Relaxed structures: Fm-3m K2O(111) on P4mm BaTiO3(110)

5 cells of K2O(111) on 4 of BaTiO3(110), with [1-21] along [001]; the film is strained by +4.1% and +0.5% in the plane and −2.1% along its normal. The learned potential PET-MAD placed the film on the substrate, for up to three pairs of terminations. DFT then relaxed up to 6 Å on each side of the interface, with the rest of the substrate held and the rest of the film rigid, and the same atoms of each slab alone.

The interface (28 Ba, 50 K, 109 O and 28 Ti atoms), relaxed in r2SCAN+rVV10:
215
Lattice="-8.0758 0 0 -4.0379 -11.2463 0 0 0 51.2" pbc="T T F"
O -10.14 -9.851 6.797
O -6.102 -9.851 6.797
O -6.103 -4.228 6.797
O -2.065 -4.228 6.797
Ba -8.078 -5.628 7.818
Ba -4.04 -5.628 7.818
Ba -4.04 -0.005 7.818
Ba -0.002 -0.005 7.818
O -8.149 -8.318 7.98
O -4.111 -8.318 7.98
O -8.149 -2.695 7.98
O -4.111 -2.695 7.98
Ti -10.055 -8.654 8.061
Ti -6.017 -8.654 8.061
Ti -6.017 -3.031 8.061
Ti -1.979 -3.031 8.061
O -10.158 -6.893 9.304
O -6.12 -6.893 9.304
O -6.12 -1.27 9.304
O -2.082 -1.27 9.304
O -10.129 -9.79 9.468
O -6.091 -9.79 9.468
O -6.091 -4.167 9.468
O -2.053 -4.167 9.468
Ba -8.06 -8.456 10.817
Ba -4.022 -8.456 10.817
Ti -10.01 -5.704 10.774
Ti -5.972 -5.704 10.774
O -8.167 -5.634 10.772
O -4.129 -5.634 10.772
Ba -8.06 -2.833 10.817
Ba -4.022 -2.833 10.817
Ti -5.972 -0.081 10.774
Ti -1.935 -0.081 10.774
O -4.129 -0.011 10.772
O -0.091 -0.011 10.772
O -10.139 -9.841 12.2
O -6.101 -9.841 12.2
O -10.139 -7.029 12.2
O -6.101 -7.029 12.2
O -6.101 -4.217 12.2
O -2.063 -4.217 12.2
O -6.101 -1.406 12.2
O -2.063 -1.406 12.2
Ti -10.026 -8.435 13.605
O -8.161 -8.435 13.605
Ti -5.988 -8.435 13.605
O -4.123 -8.435 13.605
Ba -8.063 -5.623 13.605
Ba -4.025 -5.623 13.605
O -8.161 -2.812 13.605
Ti -5.988 -2.812 13.605
O -4.123 -2.812 13.605
Ti -1.951 -2.812 13.605
Ba -8.063 0 13.605
Ba -4.025 0 13.605
O -10.139 -9.841 15.011
O -6.101 -9.841 15.011
O -10.139 -7.029 15.011
O -6.101 -7.029 15.011
O -6.101 -4.217 15.011
O -2.063 -4.217 15.011
O -6.101 -1.406 15.011
O -2.063 -1.406 15.011
Ba -8.063 -8.435 16.417
Ba -4.025 -8.435 16.417
Ti -10.026 -5.623 16.417
O -8.161 -5.623 16.417
Ti -5.989 -5.623 16.417
O -4.123 -5.623 16.417
Ba -8.063 -2.812 16.417
Ba -4.025 -2.812 16.417
Ti -5.989 0 16.417
O -4.123 0 16.417
Ti -1.951 0 16.417
O -0.085 0 16.417
O -10.139 -9.841 17.823
O -6.101 -9.841 17.823
O -10.139 -7.029 17.823
O -6.101 -7.029 17.823
O -6.101 -4.217 17.823
O -2.063 -4.217 17.823
O -6.101 -1.406 17.823
O -2.063 -1.406 17.823
Ti -10.026 -8.435 19.228
O -8.161 -8.435 19.228
Ti -5.988 -8.435 19.228
O -4.123 -8.435 19.228
Ba -8.063 -5.623 19.228
Ba -4.025 -5.623 19.228
O -8.161 -2.812 19.228
Ti -5.988 -2.812 19.228
O -4.123 -2.812 19.228
Ti -1.951 -2.812 19.228
Ba -8.063 0 19.228
Ba -4.025 0 19.228
O -10.145 -9.815 20.634
O -6.11 -9.812 20.64
O -6.111 -4.194 20.647
O -2.073 -4.185 20.628
O -10.133 -7.006 20.681
O -6.1 -7.01 20.689
O -6.096 -1.389 20.687
O -2.059 -1.384 20.687
Ba -8.076 -8.409 22.035
Ba -4.028 -8.408 22.007
Ti -10.019 -5.653 22.038
Ti -5.994 -5.645 22.027
Ba -8.071 -2.786 22.026
Ba -4.038 -2.777 22.024
Ti -5.981 -0.027 22.041
Ti -1.948 -0.03 22.035
O -8.165 -11.202 22.079
O -4.128 -11.204 22.078
O -8.159 -5.572 22.078
O -4.138 -5.579 22.077
O -10.137 -9.734 23.374
O -6.092 -9.739 23.4
O -6.087 -4.121 23.418
O -2.075 -4.098 23.365
O -10.16 -6.828 23.539
O -6.134 -6.847 23.571
O -6.126 -1.22 23.567
O -2.086 -1.218 23.556
Ti -5.987 -8.54 24.748
Ti -10.097 -8.587 24.774
O -4.094 -8.246 24.829
Ti -6.035 -2.937 24.782
Ti -2 -2.949 24.76
Ba -4.04 -11.206 24.924
O -8.206 -8.245 24.891
Ba -4.037 -5.529 24.906
O -8.168 -2.642 24.867
O -4.12 -2.608 24.892
Ba -8.06 -11.15 24.979
Ba -8.078 -5.584 24.957
O -2.077 -4.164 26.029
O -10.165 -9.791 26.059
O -6.125 -9.652 26.099
O -6.119 -4.067 26.136
K -8.346 -8.663 27.836
K -8.369 -3.75 27.939
K -4.899 -2.071 28.091
K -4.864 -10.449 28.307
K -5.032 -6.111 28.334
O -7.585 -6.218 29.037
O -7.535 -1.577 29.102
O -7.55 -10.804 29.156
O -3.776 -8.293 29.341
O -3.795 -3.978 29.407
K -10.256 -6.157 29.72
K -10.202 -10.587 29.782
K -2.23 -1.777 29.898
K -6.298 -8.422 30.141
K -6.29 -3.907 30.178
K -7.657 -10.742 31.816
K -7.726 -6.172 31.807
K -7.636 -1.566 31.776
K -3.544 -8.382 31.867
K -3.557 -3.967 31.919
O -10.318 -10.669 32.705
O -10.291 -6.172 32.739
O -2.237 -1.663 32.716
O -6.341 -8.405 32.758
O -6.347 -3.922 32.766
K -4.966 -10.664 33.599
K -9.004 -8.415 33.599
K -4.966 -6.166 33.599
K -9.004 -3.917 33.599
K -4.966 -1.667 33.599
K -10.352 -10.664 35.403
K -6.314 -8.415 35.403
K -2.276 -6.166 35.403
K -6.314 -3.917 35.403
K -2.276 -1.667 35.403
O -4.968 -10.665 36.291
O -9.005 -8.416 36.291
O -4.968 -6.167 36.291
O -9.005 -3.917 36.291
O -4.968 -1.668 36.291
K -7.658 -10.664 37.177
K -3.62 -8.415 37.177
K -7.658 -6.166 37.177
K -3.62 -3.917 37.177
K -7.658 -1.667 37.177
K -4.968 -10.664 38.981
K -9.006 -8.415 38.981
K -4.968 -6.166 38.981
K -9.006 -3.917 38.981
K -4.968 -1.667 38.981
O -7.673 -10.667 39.851
O -3.636 -8.418 39.851
O -7.673 -6.168 39.851
O -3.636 -3.919 39.851
O -7.673 -1.67 39.851
K -10.383 -10.665 40.725
K -6.345 -8.416 40.725
K -2.307 -6.167 40.725
K -6.345 -3.917 40.725
K -2.307 -1.668 40.725
K -7.729 -10.663 42.538
K -3.691 -8.414 42.538
K -7.729 -6.165 42.538
K -3.692 -3.915 42.538
K -7.729 -1.666 42.538
O -10.411 -10.666 43.412
O -6.373 -8.416 43.412
O -2.335 -6.167 43.412
O -6.373 -3.918 43.412
O -2.335 -1.669 43.412
K -5.081 -10.665 44.428
K -9.119 -8.415 44.428
K -5.081 -6.166 44.428
K -9.119 -3.917 44.428
K -5.081 -1.668 44.428

The strained slab of Fm-3m K2O(111) alone (50 K and 25 O atoms), relaxed in r2SCAN+rVV10:
75
Lattice="-8.0758 0 0 -4.0379 -11.2463 0 0 0 30.24" pbc="T T F"
K -4.854 -10.652 7.036
K -8.89 -8.401 7.036
K -4.859 -6.151 7.035
K -8.886 -3.905 7.036
K -4.853 -1.653 7.033
O -7.601 -10.65 7.992
O -3.566 -8.401 7.995
O -7.6 -6.151 7.992
O -3.566 -3.902 7.995
O -7.601 -1.653 7.995
K -10.287 -10.65 8.86
K -6.247 -8.4 8.859
K -2.216 -6.151 8.858
K -6.246 -3.898 8.862
K -2.211 -1.655 8.858
K -7.635 -10.648 10.672
K -3.598 -8.399 10.675
K -7.637 -6.149 10.671
K -3.598 -3.899 10.675
K -7.638 -1.649 10.674
O -6.299 -8.397 11.55
O -2.262 -6.148 11.55
O -2.261 -1.649 11.55
O -10.337 -10.646 11.55
O -6.3 -3.898 11.552
K -4.968 -10.645 12.432
K -9.006 -8.396 12.432
K -4.968 -6.146 12.432
K -9.006 -3.897 12.432
K -4.968 -1.648 12.432
K -10.354 -10.645 14.236
K -6.316 -8.396 14.236
K -2.278 -6.146 14.236
K -6.316 -3.897 14.236
K -2.279 -1.648 14.236
O -4.97 -10.646 15.124
O -9.008 -8.396 15.124
O -4.97 -6.147 15.124
O -9.008 -3.898 15.124
O -4.97 -1.649 15.124
K -7.66 -10.645 16.01
K -3.622 -8.396 16.01
K -7.66 -6.146 16.01
K -3.622 -3.897 16.01
K -7.66 -1.648 16.01
K -4.97 -10.645 17.814
K -9.008 -8.396 17.814
K -4.97 -6.146 17.814
K -9.008 -3.897 17.814
K -4.97 -1.648 17.814
O -7.676 -10.647 18.685
O -3.638 -8.398 18.685
O -7.676 -6.149 18.685
O -3.638 -3.9 18.685
O -7.676 -1.65 18.685
K -10.385 -10.646 19.559
K -6.347 -8.396 19.559
K -2.309 -6.147 19.559
K -6.347 -3.898 19.559
K -2.309 -1.649 19.559
K -7.731 -10.643 21.371
K -3.694 -8.394 21.371
K -7.731 -6.145 21.371
K -3.694 -3.896 21.371
K -7.731 -1.647 21.371
O -10.413 -10.646 22.245
O -6.375 -8.397 22.245
O -2.337 -6.148 22.245
O -6.375 -3.898 22.245
O -2.337 -1.649 22.245
K -5.083 -10.645 23.261
K -9.121 -8.396 23.261
K -5.083 -6.147 23.261
K -9.121 -3.897 23.261
K -5.083 -1.648 23.261
